Relaxed surfaces of YBaAuTe3 (Cmcm)

Miller indices refer to the conventional cell with roughly a = 4.4 Å, b = 14.7 Å, c = 11.6 Å. A slab's termination, or an adsorbate's site, needn't be the most stable one. Unless it was free, the lattice is the bulk crystal's, which may come from another functional.

A (011) slab (6 Au, 6 Ba, 18 Te and 6 Y atoms), relaxed in r2SCAN+rVV10:
36
Lattice="4.455 0 0 0 18.7864 0 0 0 30.0434" pbc="T T F"
Te 2.227 5.222 8.535
Au 0 3.715 8.612
Te 0 0.996 8.743
Te 2.227 9.879 9.585
Y 2.227 2.436 10.281
Ba 0 7.025 10.497
Y 0 11.789 10.609
Te 2.227 13.938 10.574
Ba 0 16.647 10.627
Te 2.227 18.696 12.113
Te 0 3.738 12.205
Au 2.227 9.741 12.295
Au 0 1.156 13.217
Te 2.227 7.147 13.276
Te 0 11.096 13.485
Te 0 15.765 14.097
Ba 2.227 3.584 14.862
Y 0 8.401 15.022
Y 2.227 17.794 15.022
Ba 2.227 13.219 15.181
Te 0 1.038 15.947
Te 0 5.706 16.559
Te 2.227 9.655 16.767
Au 0 15.646 16.826
Au 2.227 7.061 17.748
Te 0 13.065 17.838
Te 2.227 16.893 17.931
Ba 0 0.155 19.416
Y 0 5.013 19.434
Te 2.227 2.864 19.469
Ba 0 9.777 19.547
Y 2.227 14.366 19.762
Te 2.227 6.923 20.459
Te 0 15.806 21.301
Au 0 13.087 21.431
Te 2.227 11.581 21.508

A (130) slab (8 Au, 8 Ba, 24 Te and 8 Y atoms), relaxed in r2SCAN+rVV10 with the first 20 atoms held:
48
Lattice="10.0185 0 0 0 11.4047 0 0 0 28.3632" pbc="T T F"
Te 0.228 8.554 11.738
Te 4.15 6.28 12.259
Te 4.15 10.827 12.259
Y 1.104 0 12.522
Y 1.104 5.702 12.522
Te 8.077 0.578 12.785
Te 8.077 5.124 12.785
Te 1.98 2.851 13.307
Ba 5.455 2.851 13.427
Au 9.238 2.851 13.825
Au 0.017 8.554 14.538
Ba 3.8 8.554 14.936
Te 7.275 8.554 15.057
Te 1.178 6.28 15.578
Te 1.178 10.827 15.578
Y 8.151 0 15.841
Y 8.151 5.702 15.841
Te 5.105 0.578 16.104
Te 5.105 5.124 16.104
Te 9.027 2.851 16.626
Te 3.109 8.554 8.208
Au 5.793 8.554 8.451
Ba 9.646 8.554 8.469
Te 7.068 6.227 8.8
Te 7.068 10.88 8.8
Y 4.086 5.777 9.359
Y 4.086 11.33 9.359
Te 1.064 0.556 9.454
Te 1.064 5.146 9.454
Te 4.914 2.851 9.765
Ba 8.463 2.851 10.022
Au 2.186 2.851 10.53
Au 3.096 8.554 10.976
Ba 6.829 8.554 11.657
Ba 2.426 2.851 16.706
Au 6.159 2.851 17.388
Au 7.069 8.554 17.833
Ba 0.792 8.554 18.341
Te 4.341 8.554 18.599
Te 8.191 6.258 18.909
Te 8.191 10.849 18.909
Y 5.169 0.075 19.004
Y 5.169 5.628 19.004
Te 2.187 0.525 19.564
Te 2.187 5.177 19.564
Au 3.462 2.851 19.912
Ba 9.627 2.851 19.894
Te 6.146 2.851 20.155

A (010) slab (4 Au, 4 Ba, 12 Te and 4 Y atoms), relaxed in r2SCAN+rVV10 with the first 8 atoms held:
24
Lattice="4.455 0 0 0 11.4047 0 0 0 30.5024" pbc="T T F"
Te 0 8.554 12.695
Te 2.227 0.578 13.613
Te 2.227 5.124 13.613
Ba 0 2.851 15.138
Ba 2.227 8.554 15.364
Te 0 6.28 16.889
Te 0 10.827 16.889
Te 2.227 2.851 17.807
Ba 0 8.554 8.491
Te 2.227 6.223 9.432
Te 2.227 10.885 9.432
Te 0 2.851 10.267
Au 2.227 8.554 11.01
Y 0 0.149 11.566
Y 0 5.554 11.566
Au 2.227 2.851 11.944
Au 0 8.554 18.558
Y 2.227 5.851 18.936
Y 2.227 11.256 18.936
Au 0 2.851 19.492
Te 2.227 8.554 20.236
Te 0 0.52 21.07
Te 0 5.182 21.07
Ba 2.227 2.851 22.012

A (001) slab (4 Au, 4 Ba, 12 Te and 4 Y atoms), relaxed in r2SCAN+rVV10 with the first 6 atoms held:
24
Lattice="4.455 0 0 0 14.9285 0 0 0 27.2047" pbc="T T F"
Te 0 1.176 13.602
Ba 2.227 3.845 13.602
Au 0 6.929 13.602
Te 2.227 8.64 13.602
Ba 0 11.309 13.602
Au 2.227 14.394 13.602
Te 2.227 6.312 7.462
Ba 0 3.914 8.405
Au 0 7.475 8.449
Te 2.227 1.637 9.658
Te 0 9.597 10.09
Y 2.227 7.604 10.586
Y 0 14.894 10.945
Te 2.227 12.815 11.31
Te 0 5.374 11.386
Te 2.227 12.838 15.819
Te 0 5.351 15.894
Y 2.227 7.43 16.26
Y 0 0.14 16.618
Te 2.227 2.133 17.115
Te 0 9.102 17.547
Au 2.227 0.01 18.756
Ba 2.227 11.378 18.799
Te 0 13.776 19.743
